Relaxed structures: amorphous Mg44Al34B14Si8 oxide

A learned potential made each cell by melting and quenching, and DFT then relaxed it at 0 K.

A cell of the glass, with its volume free (Al14B6Mg19O57Si4), relaxed in r2SCAN+rVV10:
100
Lattice="10.3566 0 0 0 10.3566 0 0 0 10.3566" pbc="T T T"
O 8.481 3.078 0.039
O 8.766 0.415 0.103
O 6.255 1.343 0.135
O 1.511 2.536 0.121
Mg 3.296 6.637 0.33
Mg 7.88 8.9 0.358
Si 7.804 1.666 0.467
O 5.234 5.538 0.543
Mg 8.347 5 0.775
O 2.093 5.29 0.806
Mg 5.257 10.107 0.948
O 7.65 6.902 1.164
O 1.989 9.285 1.192
Al 5.848 7.175 1.295
Si 2.018 2.384 1.66
O 3.635 2.517 1.811
Mg 5.086 3.927 1.859
O 4.042 7.52 1.865
O 9.882 5.765 2.022
O 9.435 8.866 1.972
O 6.842 9.462 2.051
O 1.141 1.11 2.21
O 7.889 1.631 2.194
O 7.078 3.883 2.201
Al 1.181 5.262 2.26
Al 8.948 7.202 2.33
Al 0.585 9.777 2.47
O 1.315 3.512 2.722
Al 3.118 8.84 2.698
O 4.314 10.122 2.674
B 7.92 2.966 2.767
Al 8.139 10.242 2.912
O 5.956 6.901 3.256
O 1.571 8.857 3.539
O 8.923 3.218 3.64
O 2.136 5.902 3.59
Mg 4.037 6.389 3.565
O 9.705 0.254 3.74
O 4.487 4.464 3.718
Mg 4.336 1.345 3.802
Mg 0.211 2.055 3.753
Mg 5.718 9.09 3.789
O 8.197 6.998 3.929
B 6.989 6.35 3.965
Mg 2.627 3.989 4.301
O 3.773 8.118 4.465
O 2.747 2.036 4.614
O 6.016 2.21 4.557
O 7.419 9.881 4.565
O 6.931 5.204 4.708
Mg 1.439 7.377 4.763
Al 5.709 3.906 4.85
Mg 8.837 4.724 4.875
O 10.225 6.11 5.048
O 9.888 8.423 5.234
O 4.973 10.318 5.341
Al 9.036 10.037 5.365
B 9.406 7.166 5.517
O 0.364 1.712 5.767
Al 6.439 0.868 5.883
Al 3.786 9.175 5.892
O 8.234 1.371 5.975
Al 2.122 1.414 6.094
O 1.896 4.371 6.059
O 2.309 10.047 6.368
O 5.271 4.099 6.529
O 9.214 3.85 6.587
Si 9.429 2.227 6.658
O 8.71 6.794 6.662
Mg 0.454 5.565 6.836
O 1.562 7.27 6.947
B 1.861 3.68 7.217
O 4.273 8.133 7.216
O 9.293 9.739 7.183
O 5.644 1.816 7.307
Mg 0.825 9.135 7.377
O 6.882 9.787 7.353
O 2.49 2.486 7.478
B 5.358 3.15 7.463
B 8.117 9.374 7.771
Al 3.011 7.165 7.931
O 9.705 1.966 8.203
O 1.051 4.285 8.214
O 6.35 6.354 8.349
Al 8.075 6.636 8.286
Mg 5.825 8.342 8.384
O 5.128 3.512 8.828
Mg 9.476 3.802 8.776
O 3.532 5.693 8.774
O 8.136 8.383 8.785
Mg 4.879 1.517 9.135
Al 5.227 5.271 9.096
O 1.184 10.043 9.113
O 8.936 5.545 9.279
O 2.736 8.029 9.446
Mg 0.146 1.174 9.737
Mg 2.278 4.158 9.664
O 3.778 0.114 9.903
Si 2.442 9.543 9.991
O 5.785 8.412 10.334

A cell of the glass, with its volume free (Al16B6Mg19O58Si3), relaxed in r2SCAN+rVV10:
102
Lattice="10.5112 0 0 0 10.5112 0 0 0 10.5112" pbc="T T T"
Al 10.182 2.259 0.046
Al 5.643 1.06 0.133
O 6.699 5.431 0.236
O 9.426 0.645 0.439
O 8.727 3.234 0.416
O 3.966 4.986 0.501
O 7.164 0.356 0.655
Al 5.495 4.233 0.709
O 8.511 7.459 0.898
O 1.102 2.449 1.022
Al 6.79 7.064 1.019
Mg 2.788 1.045 1.103
O 4.679 0.466 1.449
Mg 2.255 5.765 1.41
O 3.202 7.689 1.407
Al 1.547 8.41 1.54
O 0.587 6.893 1.589
B 1.896 3.153 1.902
Al 8.015 3.596 2.013
Al 9.473 6.516 2.047
O 3.161 2.666 2.069
O 1.935 10.194 2.099
Mg 8.435 0.316 2.206
O 6.209 3.64 2.215
O 1.482 4.282 2.538
O 8.945 4.929 2.591
O 5.987 7.077 2.603
Al 4.229 7.422 2.884
O 8.406 2.131 3.01
Al 5.145 10.398 3.032
O 6.864 10.049 3.223
Mg 4.624 3.119 3.271
O 3.25 6.079 3.398
O 1.131 8.648 3.435
B 1.777 9.907 3.419
O 9.131 7.107 3.694
O 4.304 9.006 3.726
O 9.086 9.818 3.802
O 4.97 1.334 4.109
Al 2.289 4.815 4.079
B 7.739 9.584 4.187
Al 10.092 8.431 4.253
O 2.159 0.068 4.526
Mg 6.98 6.926 4.486
Si 8.384 2.33 4.64
Mg 9.404 5.252 4.604
O 3.331 3.558 4.701
O 7.815 3.8 4.978
O 9.974 2.358 5.1
O 0.902 5.237 5.105
Mg 3.015 1.726 5.213
O 7.409 8.779 5.216
O 7.551 1.147 5.388
Mg 3.476 9.378 5.536
Al 5.819 1.257 5.659
O 5.641 6.045 5.661
O 0.153 8.174 5.846
B 0.227 1.528 5.895
O 8.355 6.262 6.074
Mg 6.341 4.321 6.248
Mg 1.499 6.783 6.318
O 3.257 7.646 6.283
O 10.217 0.368 6.356
O 1.406 2.068 6.369
O 4.347 0.495 6.475
Mg 0.902 3.998 6.699
O 5.771 2.525 6.879
Al 4.711 6.896 6.875
Mg 7.891 8.172 7.06
Al 0.163 9.283 7.138
O 9.802 4.516 7.535
Si 8.604 5.529 7.521
O 5.909 8.16 7.601
O 1.98 5.285 7.667
O 1.619 9.887 7.866
Mg 9.285 0.803 8.034
Al 4.678 1.613 7.951
O 7.245 4.665 7.966
O 9.242 9.306 8.161
Mg 1.804 1.498 8.334
O 0.683 7.19 8.255
O 3.366 2.651 8.36
O 4.611 5.968 8.409
O 8.405 6.795 8.562
B 1.486 6.157 8.657
O 0.057 2.027 8.883
Mg 3.36 4.512 8.976
Mg 6.476 6.295 8.974
Al 5.239 9.013 9.001
O 5.295 0.294 9.063
O 7.879 1.341 9.149
O 3.524 8.598 9.183
Mg 7.506 3.3 9.353
Si 2.185 9.505 9.359
Mg 9.769 7.867 9.63
O 2.589 0.47 9.841
O 2.008 5.945 9.892
O 5.718 2.774 10.182
Mg 3.88 6.895 10.164
O 5.837 7.9 10.269
B 8.176 0.766 10.351
O 1.065 8.853 10.356

A cell of the glass, with its volume free (Al14B6Mg19O55Si3), relaxed in r2SCAN+rVV10:
97
Lattice="10.109 0 0 0 10.109 0 0 0 10.109" pbc="T T T"
Al 2.703 4.864 0.003
O 1.245 3.875 0.147
O 3.482 1.565 0.201
O 0.495 8.315 0.238
O 2.622 6.667 0.268
B 7.503 9.071 0.372
O 5.922 2.681 0.816
Mg 8.592 6.387 1.018
O 4.014 4.496 1.163
Mg 7.197 1.286 1.264
Mg 2.026 0.736 1.425
Mg 7.6 3.83 1.444
O 5.013 7.195 1.411
Al 1.597 7.617 1.378
O 6.626 9.483 1.361
Al 4.218 2.661 1.513
O 2.826 8.883 1.818
Mg 0.725 3.153 1.891
O 9.374 4.707 1.901
O 0.117 1.238 2.038
O 2.536 2.429 2.286
Al 4.944 5.582 2.333
Al 6.103 8.152 2.481
O 0.621 6.844 2.612
O 7.818 7.419 2.628
O 6.616 4.984 2.662
O 7.625 2.398 2.852
B 0.087 0.4 3.099
B 3.504 8.85 3.056
Si 0.061 5.384 3.153
O 4.773 9.479 3.17
O 4.792 2.204 3.298
O 1.224 9.952 3.59
O 1.101 4.304 3.697
O 8.972 10.085 3.675
O 4.182 4.864 3.778
O 5.62 6.992 3.756
Mg 2.901 3.399 3.929
Mg 6.053 3.559 3.898
Mg 9.205 8.075 3.922
Al 7.238 6.151 3.968
O 2.994 8.214 4.134
Al 8.143 1.468 4.188
Al 5.055 0.794 4.272
O 9.035 5.705 4.272
Mg 3.991 6.535 4.802
O 6.638 1.087 5.05
O 9.231 2.34 5.235
Al 1.652 9.169 5.177
O 6.962 4.659 5.337
O 7.681 7.568 5.278
O 0.436 7.833 5.356
O 3.96 0.523 5.648
Mg 9.21 4.276 5.713
O 2.888 2.695 5.807
O 2.809 5.824 6.199
O 1.014 0.357 6.25
O 5.1 7.061 6.332
B 3.273 1.525 6.367
Si 6.585 7.654 6.486
Al 10.065 1.66 6.613
Al 1.488 6.926 6.576
B 6.919 4.323 6.722
Mg 9.162 7.074 6.688
O 2.496 8.443 6.699
Mg 1.925 4.199 6.813
O 0.294 5.525 6.777
Mg 6.945 0.804 7.033
Mg 4.316 8.858 7.025
O 6.29 9.138 7
O 8.087 3.943 7.34
O 5.774 4.251 7.434
Mg 4.309 5.492 7.49
O 0.607 2.961 7.581
O 7.443 6.773 7.576
O 8.818 0.947 7.713
O 3.113 1.215 7.736
O 0.418 7.885 8.014
Mg 1.518 9.637 8.014
O 5.874 1.434 8.471
O 3.046 4.321 8.483
Mg 9.628 4.298 8.836
Al 4.368 0.811 9.019
Mg 2.004 2.493 8.992
O 5.028 6.6 8.954
Mg 6.507 3.253 9.066
O 4.02 9.152 9.108
Al 6.745 6.436 9.154
Si 9.237 1.126 9.307
B 0.189 7.433 9.308
O 0.744 0.862 9.407
O 9.808 6.206 9.564
O 8.615 2.517 9.913
O 7.373 5.054 9.98
Al 4.139 7.625 10.037
O 7.529 7.81 10.013
O 8.334 10.103 10.099

A cell of the glass, with its volume free (Al14B6Mg19O57Si4), relaxed in r2SCAN+rVV10:
100
Lattice="10.3411 0 0 0 10.3411 0 0 0 10.3411" pbc="T T T"
O 3.683 7.236 0.058
O 7.696 8.878 0.11
Mg 6.574 0.096 0.571
B 9.113 4.319 0.617
B 3.952 8.472 0.617
O 9.198 0.967 0.755
O 2.35 1.829 0.824
O 5.112 3.788 0.779
O 2.833 9.239 0.834
O 10.328 3.716 0.855
O 5.179 8.905 0.957
O 0.75 6.912 1.105
Mg 9.287 9.382 1.103
O 7.976 3.709 1.197
Al 6.677 7.834 1.151
Al 8.404 2.086 1.821
O 6.735 1.527 1.905
Al 5.564 2.817 2.153
Si 2.741 1.862 2.412
O 6.989 6.709 2.433
O 4.35 1.554 2.617
Si 0.391 7.004 2.631
O 7.122 9.213 2.551
Mg 0.52 3.835 2.795
Mg 2.595 9.247 2.751
O 9.505 8.16 2.924
O 2.481 3.36 3.043
Mg 5.774 0.087 3.241
O 9.377 2.452 3.202
O 2.058 0.684 3.282
O 0.06 5.641 3.405
O 1.437 7.945 3.541
O 5.728 3.643 3.747
Al 7.735 7.951 3.653
Mg 6.34 5.537 3.814
O 4.166 9.173 3.907
O 4.293 6.337 3.997
Mg 3.734 4.426 4.349
O 6.809 1.054 4.554
Al 0.137 8.716 4.613
Si 4.537 7.768 4.71
O 7.973 6.463 4.766
Al 9.318 2.593 4.895
O 6.163 7.947 5.007
Mg 2.961 0.423 5.099
O 0.388 3.616 5.072
O 8.679 9.173 5.099
Al 6.396 2.65 5.296
Mg 9.727 5.582 5.384
O 7.991 3.521 5.606
O 1.31 9.762 5.556
B 1.593 3.31 5.67
Al 7.82 0.318 5.84
B 6.986 6.761 5.824
O 9.466 1.194 5.922
O 2.457 4.35 5.883
O 6.048 5.692 5.921
O 10.334 7.46 5.909
O 1.864 1.984 6.028
O 3.642 7.904 6.148
O 4.994 3.205 6.293
O 4.367 0.06 6.559
Al 0.655 0.706 6.72
O 6.904 1.635 6.843
Al 8.971 8.362 6.807
Mg 1.587 8.085 6.941
O 7.574 7.255 6.98
Al 5.517 4.639 7.19
O 9.606 4.872 7.249
Si 4.088 9.022 7.346
Al 8.341 3.715 7.493
O 7.887 9.804 7.493
O 0.051 9.55 7.599
Mg 5.07 1.569 7.667
Mg 2.41 5.129 7.696
O 4.307 5.394 8.239
O 5.219 8.257 8.227
Al 7.617 1.067 8.348
O 6.82 4.213 8.26
O 2.762 9.163 8.276
O 1.153 1.384 8.425
O 1.483 6.674 8.359
B 2.208 2.319 8.484
O 8.837 2.33 8.541
O 9.329 7.873 8.629
O 3.457 1.802 8.738
Mg 9.993 6.002 8.739
Mg 7.22 8.135 8.718
O 1.979 3.612 8.829
B 10.158 8.959 8.827
Al 4.83 6.774 9.169
O 6.172 0.949 9.273
Mg 2.294 0.194 9.741
Mg 10.264 2.173 9.906
O 6.325 6.669 10.04
Mg 1.78 7.658 10.04
O 0.447 9.306 9.967
O 8.831 5.289 10.084
Mg 3.51 3.235 10.212
Mg 6.794 4.72 10.227

A cell of the glass, with its volume free (Al16B6Mg19O58Si3), relaxed in r2SCAN+rVV10:
102
Lattice="10.399 0 0 0 10.399 0 0 0 10.399" pbc="T T T"
Al 3.736 1.342 0.238
Mg 1.421 3.028 0.231
O 2.662 8.414 0.241
O 4.414 4.833 0.331
O 0.809 4.872 0.32
O 5.294 7.767 0.56
Mg 9.991 0.609 0.691
O 7.265 3.672 0.722
O 10.105 2.61 1.034
O 3.872 10.287 1.204
B 3.256 9.024 1.31
O 6.686 10.2 1.297
O 2.818 2.346 1.409
B 0.735 5.401 1.563
Mg 7.057 8.101 1.583
O 1.113 10.354 1.887
Mg 3.705 4.407 2.144
O 1.947 5.795 2.08
O 8.819 0.406 2.238
B 7.487 0.291 2.31
O 9.986 5.245 2.314
O 8.88 7.893 2.258
Al 6.924 4.03 2.422
O 3.398 8.475 2.535
Al 2.274 1.029 2.639
O 5.333 3.478 2.68
O 7.11 5.807 2.651
Mg 5.069 9.874 2.813
Mg 9.976 3.222 2.949
Mg 10.151 9.239 2.895
Al 8.847 6.384 3.08
Al 2.626 7.02 3.171
O 4.061 5.994 3.367
O 6.041 8.206 3.409
O 6.806 0.522 3.541
O 8.122 3.426 3.541
O 1.155 2.093 3.571
Al 5.725 6.465 3.6
O 3.729 0.801 3.734
O 1.193 7.736 3.892
Mg 4.714 2.468 4.181
O 3.116 3.681 4.568
O 9.356 9.628 4.698
Si 1.654 3.043 4.838
O 0.398 4.087 4.767
O 9.022 6.387 4.826
Al 7.907 0.16 4.897
B 1.143 8.467 5.083
O 1.652 9.744 5.09
Al 7.635 3.102 5.199
O 5.851 6.246 5.324
Mg 6.003 8.162 5.393
O 5.935 3.131 5.517
Mg 3.318 0.108 5.561
Mg 0.202 0.595 5.61
O 8.577 1.635 5.596
Mg 4.176 5.164 5.639
Al 9.81 5.129 5.784
Mg 8.975 8.093 5.972
O 1.614 1.994 6.07
O 7.067 9.6 6.109
O 3.118 6.703 6.175
O 0.476 7.985 6.155
O 4.61 9.126 6.311
O 8.415 4.139 6.398
O 4.268 1.159 6.926
O 0.306 5.382 7.232
Al 3.839 7.86 7.237
Al 5.697 10.392 7.206
Mg 1.511 6.9 7.298
Mg 5.407 2.794 7.38
O 10.183 0.481 7.527
O 3.67 3.968 7.526
O 8.078 6.567 7.649
Mg 8.589 1.621 7.673
Mg 2.628 2.005 7.73
O 6.707 1.34 7.785
Al 7.855 4.829 7.925
O 2.451 8.589 8.024
O 9.058 8.872 8.025
B 2.679 4.449 8.336
B 9.993 9.854 8.368
O 6.382 4.164 8.549
O 4.957 7.207 8.479
O 1.708 3.504 8.76
O 2.387 5.738 8.756
Si 8.748 7.465 8.832
O 5.786 9.614 8.891
Al 0.337 5.159 9.012
O 9.131 4.179 9.057
O 2.583 0.834 9.399
O 10.075 6.819 9.405
Al 2.013 9.524 9.408
Si 5.859 8.107 9.498
O 0.247 9.751 9.579
O 8.547 1.439 9.72
Mg 6.678 0.778 9.801
O 7.485 7.786 9.84
O 5.162 2.116 10.039
Mg 3.705 6.56 10.122
Al 5.698 3.823 10.15
Al 8.76 3.054 10.379

A cell of the glass, with its volume free (Al14B6Mg19O57Si4), relaxed in r2SCAN+rVV10:
100
Lattice="10.353 0 0 0 10.353 0 0 0 10.353" pbc="T T T"
Mg 0.267 1.193 0.048
Mg 6.569 6.473 0.075
O 4.532 2.512 0.163
O 9.792 9.809 0.183
O 2.283 0.718 0.266
O 6.028 4.371 0.306
Mg 7.747 9.695 0.462
Al 2.832 2.418 0.653
O 2.921 8.445 0.686
O 10.012 7.09 0.802
Si 3.711 6.986 0.919
O 9.723 4.425 1.064
Mg 6.001 1.617 1.269
O 6.044 10.007 1.384
B 9.914 9.678 1.576
O 2.565 6.096 1.724
O 10.098 1.771 1.759
O 7.404 6.362 1.829
Mg 1.118 7.549 1.93
Al 9.201 6.012 1.988
Mg 6.681 4.461 2.232
O 4.738 7.095 2.17
O 0.738 9.599 2.212
Mg 2.649 9.91 2.193
O 7.434 2.562 2.26
O 2.611 2.77 2.338
Al 9.165 3.166 2.25
O 8.731 9.533 2.254
B 5.641 9.477 2.581
O 4.896 1.953 3.01
Mg 1.607 4.695 3.045
O 4.382 9.671 3.026
O 8.439 4.662 3.226
O 0.145 6.371 3.247
Mg 0.859 1.651 3.308
B 3.555 2.179 3.441
O 6.531 8.813 3.426
Al 3.461 6.831 3.456
O 2.324 8.231 3.494
Mg 6.245 6.851 3.589
O 0.22 3.466 3.693
O 5.459 4.915 3.742
O 2.66 0.92 3.87
Al 8.133 9.306 3.868
Mg 6.665 2.022 4.068
O 2.621 5.65 4.429
O 3.469 3.135 4.545
Al 3.545 9.242 4.597
Al 9.304 4.207 4.664
O 4.424 7.601 4.714
Mg 0.673 7.69 4.662
O 7.804 0.429 4.754
Si 4.757 4.064 4.931
O 9.074 8.296 5.024
O 0.046 1.025 5.176
O 8.408 2.779 5.195
O 7.078 7.077 5.478
Si 8.886 1.304 5.642
O 5.818 2.994 5.619
Mg 1.863 0.891 5.721
B 8.244 7.591 5.936
O 2.148 9.32 5.856
O 4.603 10.012 5.919
O 9.484 5.106 6.122
Al 2.902 5.862 6.149
O 4.488 4.983 6.266
Mg 5.396 8.046 6.253
O 1.22 6.955 6.452
O 1.976 4.632 7.105
Al 0.476 5.508 7.141
O 8.548 1.019 7.231
O 2.983 1.586 7.159
O 3.617 7.165 7.24
Si 4.178 0.468 7.274
O 8.582 7.513 7.309
Al 2.202 8.267 7.262
Al 5.886 2.997 7.373
O 5.517 1.294 7.734
Mg 8.22 5.264 7.677
O 6.442 8.647 7.697
O 7.44 3.463 8.011
Mg 6.99 0.033 8.072
Mg 2.796 3.278 8.136
Mg 4.817 5.903 8.181
B 7.314 7.692 8.273
O 6.736 6.318 8.395
O 3.696 9.742 8.395
O 4.78 3.866 8.599
Al 8.372 2.131 8.671
O 10.066 5.372 8.711
O 1.317 8.692 8.738
O 9.928 2.587 9.229
Mg 9.858 7.99 9.498
O 7.796 8.108 9.576
O 7.473 1.03 9.714
Al 2.552 9.538 9.692
O 1.907 3.489 9.942
Al 0.189 4.126 9.887
B 5.156 3.636 9.975
O 4.504 6.541 9.981
